Relaxed structures from a DFT study of an adatom of In on free-standing monolayer h-BN

They can include metastable forms and reference structures, such as a clean host or a free molecule. Learned potentials proposed many of the starting structures, and made any amorphous part.

A slab (B81InN81, net moment 1 μB), relaxed in HSE06:
163
Lattice="22.4557 0 0 -11.2278 19.4472 0 0 0 16" pbc="T T F"
N 0 1.442 6.338
N 2.495 1.44 6.336
N 4.99 1.44 6.341
B 1.248 2.162 6.327
B 3.743 2.161 6.327
B 6.238 2.161 6.338
N -1.248 3.601 6.341
N 1.248 3.601 6.31
N 3.743 3.601 6.308
N 6.238 3.601 6.323
B 0 4.322 6.322
B 2.495 4.322 6.305
B 4.99 4.321 6.311
B 7.485 4.322 6.334
N 0 5.762 6.32
N 2.495 5.762 6.302
N 4.99 5.762 6.308
N 7.486 5.762 6.33
B -1.247 6.482 6.343
B 1.248 6.482 6.311
B 3.743 6.482 6.307
B 6.238 6.482 6.319
N -1.248 7.923 6.347
N 1.247 7.923 6.316
N 3.743 7.923 6.316
N 6.238 7.923 6.321
N 8.733 7.923 6.35
B 0 8.643 6.331
B 2.495 8.643 6.317
B 4.99 8.643 6.319
B 7.486 8.643 6.332
N 0 10.084 6.334
N 2.495 10.084 6.319
N 4.99 10.084 6.319
N 7.486 10.084 6.329
B 1.248 10.804 6.323
B 3.743 10.804 6.316
B 6.238 10.804 6.319
B 8.733 10.804 6.347
N 1.248 12.244 6.321
N 3.743 12.244 6.309
N 6.238 12.244 6.311
N 8.733 12.244 6.342
B 0 12.965 6.339
B 2.495 12.965 6.312
B 4.991 12.965 6.306
B 7.486 12.964 6.322
N 0 14.405 6.34
N 2.495 14.405 6.311
N 4.991 14.405 6.303
N 7.486 14.405 6.318
B 1.248 15.125 6.327
B 3.743 15.125 6.309
B 6.238 15.125 6.312
B 8.733 15.124 6.342
N 1.248 16.566 6.335
N 3.743 16.566 6.32
N 6.238 16.566 6.322
N 8.732 16.565 6.341
B 2.495 17.286 6.335
B 4.99 17.286 6.33
B 7.485 17.285 6.343
B 0.004 0.005 6.386
B 2.497 0.001 6.368
B 4.991 0 6.366
B 7.486 0 6.367
B 9.981 0 6.367
B 12.475 0 6.366
B 14.97 0 6.363
B 17.464 0 6.364
B 19.957 0.002 6.381
N 7.485 1.44 6.352
N 9.98 1.44 6.369
N 12.476 1.44 6.382
N 14.971 1.44 6.385
N 17.466 1.44 6.382
N 19.961 1.44 6.374
B -1.246 2.162 6.352
B 8.733 2.161 6.358
B 11.228 2.161 6.38
B 13.723 2.161 6.394
B 16.217 2.161 6.393
B 18.712 2.162 6.379
N 8.733 3.601 6.353
N 11.228 3.601 6.389
N 13.723 3.601 6.411
N 16.218 3.601 6.409
N 18.713 3.601 6.382
B -2.495 4.322 6.363
B 9.98 4.322 6.372
B 12.475 4.322 6.407
B 14.97 4.322 6.419
B 17.465 4.322 6.402
N -2.495 5.762 6.365
N 9.98 5.762 6.373
N 12.475 5.762 6.416
N 14.971 5.762 6.433
N 17.466 5.762 6.412
B -3.742 6.482 6.393
B 8.733 6.482 6.351
B 11.228 6.482 6.398
B 13.723 6.482 6.431
B 16.218 6.482 6.43
N -3.742 7.923 6.4
N 11.228 7.923 6.401
N 13.723 7.923 6.439
N 16.218 7.923 6.439
B -4.99 8.643 6.425
B -2.495 8.643 6.376
B 9.98 8.643 6.374
B 12.475 8.643 6.423
B 14.971 8.643 6.444
N -4.99 10.084 6.43
N -2.495 10.084 6.381
N 9.981 10.084 6.373
N 12.475 10.084 6.425
N 14.971 10.084 6.449
B -6.237 10.804 6.443
B -3.742 10.804 6.408
B -1.247 10.804 6.357
B 11.228 10.804 6.4
B 13.723 10.804 6.44
N -6.237 12.244 6.444
N -3.742 12.244 6.411
N -1.248 12.244 6.359
N 11.228 12.244 6.399
N 13.723 12.244 6.44
B -7.485 12.964 6.443
B -4.99 12.965 6.428
B -2.495 12.965 6.385
B 9.98 12.964 6.37
B 12.475 12.964 6.421
N -7.485 14.405 6.437
N -4.99 14.405 6.424
N -2.495 14.405 6.385
N 9.981 14.405 6.368
N 12.475 14.405 6.418
B -8.733 15.125 6.425
B -6.237 15.126 6.427
B -3.742 15.126 6.402
B -1.247 15.125 6.363
B 11.227 15.123 6.398
N -8.733 16.566 6.413
N -6.238 16.566 6.412
N -3.742 16.566 6.394
N -1.247 16.566 6.364
N 11.228 16.566 6.402
B -9.979 17.286 6.401
B -7.484 17.287 6.403
B -4.99 17.287 6.396
B -2.495 17.286 6.377
B 0 17.286 6.353
B 9.978 17.281 6.391
N -9.98 18.727 6.386
N -7.485 18.727 6.38
N -4.99 18.727 6.377
N -2.495 18.727 6.371
N 0 18.727 6.362
N 2.495 18.727 6.353
N 4.99 18.727 6.35
N 7.485 18.727 6.364
N 9.98 18.727 6.42
In 10.235 18.578 9.698

A slab (B81InN81, charge -1, net moment 2 μB), relaxed in HSE06:
163
Lattice="22.4557 0 0 -11.2278 19.4472 0 0 0 16" pbc="T T F"
N 8.732 16.565 6.242
N 11.229 16.565 6.249
N 7.484 18.726 6.243
B 0 0 6.29
B 2.491 -0.002 6.3
B 4.986 -0.002 6.348
B 14.974 -0.002 6.317
B 17.47 -0.002 6.273
B 19.96 0 6.279
N 0 1.442 6.265
N 2.495 1.44 6.309
N 14.97 1.44 6.32
N 17.465 1.44 6.279
N 19.96 1.442 6.253
B -1.248 2.158 6.282
B 1.244 2.158 6.303
B 3.738 2.158 6.345
B 13.726 2.159 6.347
B 16.222 2.158 6.311
B 18.717 2.158 6.28
N -1.248 3.602 6.298
N 1.247 3.602 6.321
N 16.218 3.601 6.323
N 18.713 3.602 6.299
B -2.494 4.318 6.317
B -0.002 4.318 6.328
B 14.973 4.32 6.347
B 17.469 4.319 6.324
N -2.495 5.763 6.341
N 17.466 5.762 6.343
B 8.733 10.807 6.346
B 11.228 10.807 6.343
N 6.237 12.244 6.337
N 8.732 12.245 6.319
N 11.228 12.245 6.318
N 13.723 12.244 6.337
B -7.486 12.967 6.346
B 4.991 12.967 6.342
B 7.486 12.968 6.316
B 9.98 12.97 6.307
B 12.475 12.968 6.318
N -7.485 14.405 6.332
N 4.989 14.405 6.321
N 7.484 14.405 6.285
N 9.98 14.405 6.275
N 12.476 14.405 6.292
B -8.735 15.128 6.309
B -6.24 15.126 6.35
B 3.744 15.126 6.335
B 6.24 15.128 6.296
B 8.733 15.13 6.27
B 11.227 15.13 6.275
N -8.732 16.565 6.291
N -6.237 16.565 6.342
N 3.742 16.565 6.32
N 6.237 16.565 6.272
B -9.983 17.288 6.277
B -7.489 17.287 6.321
B 2.497 17.286 6.341
B 4.993 17.286 6.296
B 7.488 17.288 6.261
B 9.98 17.286 6.277
N -9.979 18.726 6.263
N -7.485 18.726 6.316
N 2.495 18.726 6.336
N 4.989 18.726 6.286
N 9.98 18.727 6.278
B 7.483 -0.001 6.379
B 9.98 -0.001 6.382
B 12.477 -0.001 6.358
N 4.99 1.44 6.355
N 7.485 1.44 6.383
N 9.98 1.44 6.385
N 12.475 1.44 6.361
B 6.235 2.159 6.377
B 8.732 2.159 6.391
B 11.229 2.159 6.379
N 3.742 3.601 6.358
N 6.237 3.601 6.386
N 8.733 3.601 6.395
N 11.228 3.601 6.383
N 13.723 3.601 6.355
B 2.492 4.319 6.353
B 4.987 4.32 6.38
B 7.484 4.32 6.395
B 9.98 4.321 6.392
B 12.477 4.32 6.374
N 0 5.763 6.352
N 2.494 5.762 6.37
N 4.989 5.762 6.388
N 7.485 5.762 6.397
N 9.98 5.762 6.392
N 12.476 5.762 6.376
N 14.971 5.762 6.357
B -3.741 6.48 6.353
B -1.248 6.48 6.359
B 1.246 6.48 6.371
B 3.741 6.481 6.385
B 6.236 6.482 6.394
B 8.732 6.482 6.393
B 11.228 6.482 6.383
B 13.724 6.482 6.369
B 16.22 6.481 6.358
N -3.742 7.923 6.37
N -1.248 7.923 6.378
N 1.247 7.923 6.385
N 3.742 7.923 6.39
N 6.237 7.923 6.389
N 8.732 7.923 6.384
N 11.228 7.923 6.375
N 13.723 7.923 6.369
N 16.218 7.923 6.367
B -4.989 8.643 6.374
B -2.495 8.642 6.382
B -0.001 8.642 6.388
B 2.494 8.643 6.39
B 4.989 8.644 6.387
B 7.485 8.644 6.381
B 9.98 8.645 6.373
B 12.476 8.644 6.368
B 14.971 8.643 6.368
N -4.99 10.084 6.379
N -2.495 10.084 6.391
N 0 10.084 6.395
N 2.495 10.084 6.39
N 4.99 10.084 6.376
N 7.485 10.084 6.362
N 9.98 10.084 6.353
N 12.476 10.084 6.354
N 14.971 10.084 6.364
B -6.238 10.805 6.371
B -3.743 10.804 6.388
B -1.248 10.804 6.397
B 1.247 10.804 6.393
B 3.742 10.805 6.379
B 6.238 10.806 6.361
B 13.723 10.806 6.353
N -6.237 12.244 6.365
N -3.742 12.244 6.388
N -1.248 12.244 6.397
N 1.247 12.244 6.388
N 3.742 12.244 6.364
B -4.991 12.965 6.376
B -2.495 12.965 6.394
B 0 12.965 6.392
B 2.496 12.965 6.372
N -4.99 14.405 6.37
N -2.495 14.405 6.39
N 0 14.405 6.386
N 2.494 14.405 6.359
B -3.744 15.125 6.381
B -1.248 15.125 6.388
B 1.248 15.125 6.37
N -3.742 16.565 6.377
N -1.248 16.565 6.384
N 1.247 16.565 6.362
B -4.993 17.286 6.363
B -2.496 17.286 6.383
B 0.001 17.286 6.374
N -4.99 18.726 6.363
N -2.495 18.726 6.383
N 0 18.726 6.372
In 9.957 18.716 9.758

A slab (B81InN81, charge +1), relaxed in rev-vdW-DF2:
163
Lattice="22.5838 0 0 -11.2919 19.5581 0 0 0 16" pbc="T T F"
B 0 0.019 0.043
B 5.03 0.005 0.028
B 7.534 0.003 0.009
B 10.039 0.002 0.003
B 12.545 0.002 0.004
B 15.05 0.003 0.014
B 17.554 0.005 0.034
N 5.021 1.45 0.028
N 7.529 1.45 0.009
N 10.038 1.45 0.002
N 12.546 1.45 0.004
N 15.055 1.45 0.013
N 17.563 1.45 0.033
N 0 1.451 0.04
B -1.261 2.183 0.038
B 1.261 2.183 0.036
B 3.774 2.18 0.032
B 6.28 2.177 0.016
B 8.786 2.175 0.005
B 11.292 2.175 0.002
B 13.798 2.175 0.007
B 16.304 2.177 0.02
B 18.81 2.18 0.036
N -1.256 3.622 0.031
N 1.256 3.621 0.03
N 3.766 3.622 0.025
N 6.275 3.623 0.015
N 8.784 3.622 0.006
N 11.292 3.622 0.004
N 13.8 3.622 0.008
N 16.309 3.623 0.018
N 18.818 3.622 0.028
B 5.024 4.35 0.019
B 7.532 4.348 0.011
B 10.039 4.347 0.006
B 12.545 4.347 0.006
B 15.052 4.348 0.012
B 17.56 4.35 0.021
B -2.514 4.351 0.027
B 0 4.351 0.026
B 2.514 4.351 0.025
N -2.51 5.794 0.025
N 0 5.794 0.023
N 2.51 5.794 0.023
N 5.02 5.795 0.019
N 7.529 5.795 0.014
N 10.038 5.795 0.01
N 12.546 5.795 0.01
N 15.055 5.795 0.014
N 17.564 5.795 0.02
B -3.766 6.521 0.022
B -1.256 6.521 0.023
B 1.256 6.521 0.022
B 3.767 6.521 0.021
B 6.276 6.52 0.017
B 8.784 6.519 0.013
B 11.292 6.518 0.012
B 13.8 6.519 0.013
B 16.308 6.52 0.018
N -3.765 7.968 0.023
N -1.255 7.967 0.023
N 1.255 7.967 0.022
N 3.765 7.968 0.022
N 6.274 7.968 0.021
N 8.783 7.967 0.019
N 11.292 7.967 0.018
N 13.801 7.967 0.018
N 16.31 7.968 0.02
B -5.02 8.692 0.021
B -2.51 8.693 0.022
B 0 8.693 0.022
B 2.51 8.693 0.022
B 5.02 8.692 0.022
B 7.529 8.69 0.021
B 10.038 8.689 0.021
B 12.546 8.689 0.02
B 15.055 8.69 0.02
N -5.019 10.141 0.022
N -2.51 10.141 0.022
N 0 10.141 0.022
N 2.51 10.141 0.022
N 5.019 10.141 0.024
N 7.529 10.14 0.026
N 10.038 10.14 0.029
N 12.546 10.14 0.028
N 15.055 10.14 0.024
B -6.273 10.863 0.022
B -3.764 10.865 0.021
B -1.255 10.866 0.021
B 1.255 10.866 0.021
B 3.764 10.865 0.022
B 6.273 10.863 0.025
B 8.782 10.859 0.03
B 11.292 10.858 0.033
B 13.802 10.859 0.027
N -6.274 12.314 0.023
N -3.765 12.315 0.019
N -1.255 12.315 0.019
N 1.255 12.315 0.02
N 3.765 12.315 0.022
N 6.274 12.314 0.028
N 8.783 12.313 0.037
N 11.292 12.312 0.044
N 13.801 12.313 0.033
B -7.526 13.032 0.027
B -5.017 13.037 0.018
B -2.509 13.038 0.017
B 0 13.039 0.018
B 2.509 13.038 0.02
B 5.018 13.037 0.023
B 7.526 13.032 0.032
B 10.036 13.027 0.046
B 12.548 13.027 0.043
N -7.529 14.487 0.028
N -5.02 14.488 0.016
N -2.51 14.488 0.014
N 0 14.488 0.015
N 2.51 14.488 0.018
N 5.02 14.488 0.023
N 7.529 14.487 0.035
B -8.777 15.201 0.037
B -6.269 15.209 0.019
B -3.762 15.212 0.012
B -1.254 15.212 0.012
B 1.254 15.212 0.014
B 3.762 15.212 0.018
B 6.269 15.209 0.027
B 8.777 15.201 0.043
N -8.781 16.66 0.038
N -6.273 16.662 0.021
N -3.764 16.662 0.011
N -1.255 16.661 0.008
N 1.255 16.661 0.01
N 3.764 16.662 0.017
N 6.273 16.662 0.03
N 8.781 16.66 0.044
B -10.021 17.375 0.043
B -7.516 17.386 0.031
B -5.012 17.387 0.015
B -2.506 17.386 0.007
B 0 17.386 0.007
B 2.507 17.386 0.011
B 5.012 17.387 0.022
B 7.516 17.386 0.038
B 10.021 17.375 0.046
N -7.526 18.835 0.047
N -5.017 18.835 0.016
N -2.509 18.835 0.005
N 0 18.835 0.004
N 2.509 18.835 0.009
N 5.017 18.835 0.023
B 2.529 0.011 0.064
B 20.055 0.011 0.069
N 2.511 1.449 0.051
N 20.073 1.449 0.054
N 10.038 14.486 0.062
N 12.546 14.486 0.059
B 11.292 15.189 0.074
N 11.292 16.662 0.113
N -10.039 18.833 0.108
N 7.527 18.835 0.054
N 10.039 18.833 0.11
In 11.294 18.111 2.586

A slab (B81InN81, net moment 1 μB), relaxed in r2SCAN+rVV10:
163
Lattice="22.4948 0 0 -11.2474 19.4811 0 0 0 16" pbc="T T F"
B -0.006 0.007 6.526
B 2.505 0.003 6.531
B 5.001 0 6.523
B 7.499 0 6.519
B 9.998 0 6.516
B 12.497 0 6.51
B 14.996 0 6.503
B 17.495 0.001 6.499
B 19.993 0.002 6.501
N 0 1.446 6.477
N 2.499 1.443 6.522
N 4.999 1.443 6.527
N 7.498 1.443 6.523
N 9.998 1.443 6.519
N 12.497 1.443 6.512
N 14.997 1.443 6.503
N 17.496 1.443 6.497
N 19.995 1.443 6.491
B -1.251 2.166 6.485
B 1.248 2.167 6.502
B 3.751 2.166 6.522
B 6.25 2.165 6.525
B 8.748 2.165 6.522
B 11.248 2.165 6.516
B 13.747 2.165 6.508
B 16.246 2.165 6.5
B 18.745 2.165 6.494
N -1.25 3.608 6.486
N 1.25 3.608 6.5
N 3.749 3.608 6.517
N 6.249 3.608 6.524
N 8.748 3.608 6.522
N 11.248 3.608 6.517
N 13.747 3.608 6.508
N 16.246 3.608 6.5
N 18.746 3.608 6.492
B -2.5 4.33 6.491
B -0.001 4.33 6.494
B 2.499 4.33 6.51
B 4.999 4.329 6.52
B 7.499 4.329 6.523
B 9.998 4.329 6.519
B 12.497 4.329 6.513
B 14.997 4.329 6.504
B 17.496 4.329 6.496
N -2.499 5.772 6.494
N 0 5.772 6.498
N 2.5 5.772 6.51
N 4.999 5.772 6.518
N 7.498 5.772 6.521
N 9.998 5.772 6.518
N 12.497 5.772 6.512
N 14.997 5.772 6.504
N 17.496 5.772 6.497
B -3.749 6.494 6.497
B -1.25 6.494 6.497
B 1.25 6.494 6.505
B 3.749 6.494 6.514
B 6.249 6.494 6.519
B 8.748 6.494 6.518
B 11.248 6.494 6.514
B 13.747 6.494 6.507
B 16.246 6.494 6.501
N -3.749 7.937 6.499
N -1.25 7.937 6.5
N 1.25 7.937 6.506
N 3.749 7.937 6.513
N 6.249 7.937 6.516
N 8.748 7.937 6.515
N 11.248 7.937 6.511
N 13.747 7.937 6.505
N 16.246 7.937 6.501
B -4.999 8.658 6.5
B -2.499 8.658 6.5
B 0 8.658 6.504
B 2.5 8.658 6.509
B 4.999 8.658 6.513
B 7.499 8.658 6.514
B 9.998 8.658 6.512
B 12.497 8.658 6.507
B 14.997 8.658 6.502
N -4.999 10.101 6.5
N -2.499 10.101 6.502
N 0 10.101 6.505
N 2.5 10.101 6.509
N 4.999 10.101 6.511
N 7.498 10.101 6.51
N 9.998 10.101 6.508
N 12.497 10.101 6.503
N 14.997 10.101 6.499
B -6.248 10.823 6.498
B -3.749 10.823 6.501
B -1.25 10.823 6.504
B 1.25 10.823 6.507
B 3.749 10.823 6.509
B 6.249 10.823 6.509
B 8.748 10.822 6.508
B 11.248 10.822 6.504
B 13.747 10.822 6.499
N -6.248 12.265 6.496
N -3.749 12.266 6.501
N -1.249 12.266 6.505
N 1.25 12.266 6.507
N 3.749 12.266 6.507
N 6.249 12.266 6.506
N 8.748 12.266 6.504
N 11.248 12.265 6.501
N 13.747 12.265 6.494
B -7.498 12.987 6.493
B -4.999 12.987 6.498
B -2.499 12.987 6.504
B 0 12.987 6.506
B 2.5 12.987 6.506
B 4.999 12.987 6.505
B 7.499 12.987 6.504
B 9.998 12.986 6.502
B 12.498 12.987 6.497
N -7.498 14.43 6.487
N -4.999 14.43 6.498
N -2.499 14.43 6.505
N 0 14.43 6.507
N 2.5 14.43 6.506
N 4.999 14.43 6.503
N 7.499 14.43 6.502
N 9.998 14.43 6.502
N 12.497 14.43 6.494
B -8.747 15.15 6.486
B 11.248 15.149 6.503
B -6.248 15.151 6.495
B -3.749 15.152 6.504
B -1.25 15.152 6.508
B 1.25 15.152 6.507
B 3.749 15.152 6.504
B 6.249 15.152 6.502
B 8.748 15.151 6.502
N -8.746 16.593 6.477
N -6.248 16.595 6.5
N -3.749 16.595 6.509
N -1.25 16.595 6.51
N 1.25 16.595 6.508
N 3.749 16.595 6.503
N 6.249 16.595 6.5
N 8.748 16.595 6.502
N 11.247 16.594 6.512
B -9.994 17.308 6.527
B -7.497 17.314 6.502
B -4.998 17.316 6.51
B -2.499 17.316 6.512
B 0 17.316 6.51
B 2.499 17.317 6.506
B 4.999 17.317 6.501
B 7.498 17.317 6.501
B 9.996 17.316 6.508
N -7.498 18.759 6.524
N -4.999 18.76 6.517
N -2.499 18.76 6.516
N 0 18.76 6.513
N 2.499 18.76 6.506
N 4.999 18.76 6.5
N 7.498 18.76 6.499
N 9.997 18.76 6.51
N -9.998 18.759 6.566
In -10.299 18.583 9.523

A slab (B81InN81, net moment 1 μB), relaxed in rev-vdW-DF2:
163
Lattice="22.5838 0 0 -11.2919 19.5581 0 0 0 16" pbc="T T F"
B -0.005 0.007 6.508
B 2.514 0.003 6.488
B 5.02 0 6.469
B 7.528 0 6.467
B 10.037 0 6.477
B 12.546 0 6.49
B 15.056 0 6.5
B 17.564 0.001 6.503
B 20.073 0.002 6.497
N 2.509 1.449 6.476
N 5.019 1.449 6.471
N 7.528 1.449 6.47
N 10.037 1.449 6.478
N 12.546 1.449 6.488
N 15.056 1.449 6.494
N 17.565 1.449 6.493
N 20.074 1.449 6.481
N -0.001 1.452 6.451
B -1.256 2.175 6.46
B 1.253 2.175 6.46
B 3.765 2.174 6.47
B 6.274 2.174 6.47
B 8.783 2.173 6.474
B 11.292 2.173 6.482
B 13.801 2.173 6.489
B 16.31 2.173 6.49
B 18.819 2.174 6.483
N -1.255 3.623 6.453
N 1.255 3.622 6.454
N 3.764 3.622 6.464
N 6.273 3.622 6.47
N 8.783 3.622 6.476
N 11.292 3.622 6.482
N 13.801 3.622 6.484
N 16.31 3.622 6.481
N 18.819 3.622 6.47
B -2.51 4.347 6.46
B -0.001 4.347 6.453
B 2.509 4.347 6.46
B 5.019 4.347 6.468
B 7.528 4.346 6.474
B 10.037 4.346 6.48
B 12.547 4.346 6.482
B 15.056 4.346 6.48
B 17.565 4.346 6.472
N -2.51 5.795 6.455
N 0 5.795 6.453
N 2.509 5.795 6.461
N 5.019 5.795 6.471
N 7.528 5.795 6.478
N 10.037 5.795 6.482
N 12.546 5.795 6.48
N 15.056 5.795 6.474
N 17.565 5.795 6.464
B -3.764 6.52 6.457
B -1.255 6.52 6.453
B 1.254 6.519 6.458
B 3.764 6.519 6.468
B 6.273 6.519 6.478
B 8.783 6.519 6.483
B 11.292 6.519 6.483
B 13.801 6.519 6.476
B 16.31 6.519 6.466
N -3.764 7.968 6.453
N -1.255 7.968 6.452
N 1.255 7.968 6.461
N 3.764 7.968 6.474
N 6.273 7.968 6.485
N 8.783 7.968 6.489
N 11.292 7.968 6.485
N 13.801 7.968 6.474
N 16.31 7.968 6.462
B -5.019 8.692 6.456
B -2.509 8.693 6.452
B 0 8.693 6.458
B 2.509 8.692 6.47
B 5.019 8.692 6.484
B 7.528 8.692 6.491
B 10.037 8.692 6.49
B 12.547 8.692 6.48
B 15.056 8.692 6.467
N -5.019 10.141 6.453
N -2.509 10.141 6.452
N 0 10.141 6.461
N 2.509 10.141 6.477
N 5.019 10.141 6.492
N 7.528 10.141 6.499
N 10.037 10.141 6.495
N 12.547 10.141 6.481
N 15.056 10.141 6.464
B -6.273 10.865 6.457
B -3.764 10.865 6.452
B -1.255 10.866 6.458
B 1.255 10.866 6.472
B 3.764 10.866 6.489
B 6.273 10.865 6.5
B 8.783 10.865 6.501
B 11.292 10.865 6.491
B 13.801 10.865 6.472
N -6.273 12.314 6.455
N -3.764 12.314 6.452
N -1.255 12.314 6.461
N 1.255 12.314 6.478
N 3.764 12.314 6.496
N 6.273 12.314 6.508
N 8.783 12.314 6.507
N 11.292 12.314 6.494
N 13.801 12.314 6.47
B -7.528 13.038 6.46
B -5.019 13.038 6.452
B -2.509 13.039 6.457
B 0 13.039 6.472
B 2.509 13.039 6.491
B 5.019 13.039 6.506
B 7.528 13.038 6.511
B 10.037 13.038 6.503
B 12.547 13.038 6.483
N -7.527 14.487 6.453
N -5.018 14.487 6.452
N -2.509 14.487 6.46
N 0 14.487 6.476
N 2.509 14.488 6.496
N 5.019 14.488 6.511
N 7.528 14.487 6.515
N 10.037 14.487 6.506
N 12.547 14.487 6.48
B -8.782 15.21 6.46
B -6.273 15.211 6.453
B -3.764 15.211 6.457
B -1.255 15.212 6.47
B 1.255 15.212 6.488
B 3.764 15.212 6.506
B 6.273 15.212 6.515
B 8.783 15.211 6.512
B 11.292 15.209 6.497
N -8.78 16.658 6.451
N -6.273 16.66 6.453
N -3.764 16.661 6.46
N -1.255 16.661 6.473
N 1.255 16.661 6.491
N 3.764 16.661 6.507
N 6.273 16.661 6.515
N 8.782 16.661 6.511
N 11.291 16.66 6.504
B -10.034 17.377 6.508
B -7.527 17.382 6.46
B -5.018 17.384 6.459
B -2.509 17.385 6.467
B 0 17.385 6.483
B 2.509 17.385 6.5
B 5.018 17.385 6.511
B 7.527 17.385 6.512
B 10.036 17.384 6.506
N -10.037 18.834 6.536
N -7.528 18.834 6.475
N -5.019 18.834 6.463
N -2.509 18.834 6.47
N 0 18.834 6.484
N 2.509 18.834 6.498
N 5.018 18.834 6.507
N 7.527 18.834 6.506
N 10.036 18.834 6.504
In -10.335 18.667 9.549

A slab (B81InN81, charge -1, net moment 2 μB), relaxed in r2SCAN+rVV10:
163
Lattice="22.4948 0 0 -11.2474 19.4811 0 0 0 16" pbc="T T F"
N 0.001 1.446 6.419
N 2.499 1.443 6.446
N 19.995 1.446 6.422
B -1.25 2.161 6.438
B 1.245 2.161 6.441
B 18.75 2.161 6.447
N -1.25 3.609 6.446
B 8.749 15.157 6.45
B 11.247 15.157 6.45
N -8.747 16.594 6.448
N 8.746 16.593 6.425
N 11.25 16.593 6.424
B -10 17.318 6.44
B 7.501 17.318 6.443
N -9.995 18.759 6.42
N 7.496 18.759 6.424
B -8.753 19.479 6.442
B 6.254 19.479 6.448
B 0.001 0.001 6.472
B 4.995 -0.002 6.472
B 7.496 -0.001 6.491
B 9.998 -0.001 6.499
B 12.499 -0.001 6.496
B 15.001 -0.002 6.48
B 19.994 0.001 6.475
N 4.999 1.443 6.471
N 7.498 1.442 6.489
N 9.998 1.442 6.498
N 12.497 1.442 6.496
N 14.997 1.443 6.481
N 17.496 1.443 6.454
B 3.744 2.161 6.467
B 6.245 2.163 6.484
B 8.747 2.163 6.496
B 11.249 2.163 6.499
B 13.75 2.163 6.493
B 16.252 2.161 6.477
N 1.25 3.609 6.452
N 3.749 3.608 6.471
N 6.248 3.607 6.486
N 8.748 3.607 6.496
N 11.248 3.607 6.5
N 13.747 3.607 6.496
N 16.247 3.608 6.482
N 18.746 3.609 6.459
B -2.498 4.326 6.467
B -0.001 4.326 6.463
B 2.496 4.326 6.471
B 4.996 4.327 6.483
B 7.497 4.328 6.494
B 9.998 4.328 6.501
B 12.499 4.328 6.501
B 15 4.327 6.494
B 17.5 4.326 6.481
N -2.499 5.773 6.482
N 0 5.773 6.478
N 2.499 5.773 6.481
N 4.998 5.772 6.489
N 7.498 5.772 6.496
N 9.998 5.772 6.502
N 12.498 5.772 6.503
N 14.997 5.772 6.5
N 17.497 5.773 6.491
B -3.747 6.492 6.494
B -1.25 6.491 6.488
B 1.248 6.492 6.487
B 3.747 6.492 6.49
B 6.247 6.493 6.496
B 8.748 6.494 6.501
B 11.248 6.494 6.504
B 13.749 6.493 6.505
B 16.249 6.492 6.501
N -3.749 7.937 6.503
N -1.25 7.937 6.499
N 1.249 7.937 6.496
N 3.749 7.937 6.496
N 6.248 7.937 6.498
N 8.748 7.937 6.501
N 11.248 7.937 6.504
N 13.747 7.937 6.507
N 16.247 7.937 6.506
B -4.998 8.658 6.508
B -2.499 8.657 6.505
B 0 8.657 6.502
B 2.499 8.658 6.5
B 4.998 8.659 6.499
B 7.498 8.66 6.5
B 9.998 8.66 6.502
B 12.498 8.66 6.506
B 14.998 8.659 6.508
N -4.998 10.102 6.51
N -2.499 10.102 6.51
N 0 10.102 6.507
N 2.499 10.102 6.503
N 4.998 10.102 6.499
N 7.498 10.102 6.496
N 9.998 10.102 6.497
N 12.498 10.102 6.501
N 14.997 10.102 6.507
B -6.248 10.824 6.509
B -3.749 10.823 6.512
B -1.25 10.823 6.511
B 1.25 10.823 6.507
B 3.749 10.824 6.502
B 6.249 10.825 6.497
B 8.748 10.827 6.494
B 11.247 10.827 6.496
B 13.747 10.825 6.502
N -6.248 12.266 6.504
N -3.749 12.266 6.511
N -1.25 12.266 6.511
N 1.249 12.266 6.508
N 3.749 12.266 6.5
N 6.248 12.266 6.49
N 8.748 12.266 6.483
N 11.248 12.266 6.484
N 13.748 12.266 6.493
B -7.499 12.99 6.496
B -4.999 12.988 6.507
B -2.499 12.987 6.511
B 0 12.987 6.51
B 2.5 12.988 6.504
B 5 12.99 6.493
B 7.499 12.992 6.481
B 9.998 12.994 6.479
B 12.497 12.992 6.483
N -7.497 14.43 6.484
N -4.998 14.43 6.5
N -2.499 14.43 6.508
N 0 14.43 6.508
N 2.499 14.43 6.5
N 4.998 14.43 6.484
N 7.498 14.43 6.461
N 9.998 14.431 6.456
N 12.498 14.43 6.461
B -8.75 15.155 6.47
B -6.25 15.153 6.49
B -3.75 15.152 6.504
B -1.25 15.152 6.508
B 1.251 15.152 6.504
B 3.751 15.153 6.491
B 6.251 15.155 6.47
N -6.248 16.594 6.48
N -3.749 16.594 6.498
N -1.25 16.594 6.504
N 1.249 16.594 6.5
N 3.749 16.594 6.483
N 6.248 16.594 6.451
B -7.502 17.317 6.465
B -5.001 17.316 6.489
B -2.5 17.316 6.501
B 0.001 17.316 6.503
B 2.502 17.316 6.493
B 5.003 17.317 6.47
B 9.998 17.315 6.476
N -7.497 18.759 6.453
N -4.999 18.759 6.483
N -2.499 18.759 6.497
N 0 18.759 6.499
N 2.499 18.759 6.489
N 4.998 18.759 6.46
N 9.998 18.76 6.476
In 9.995 18.765 9.581
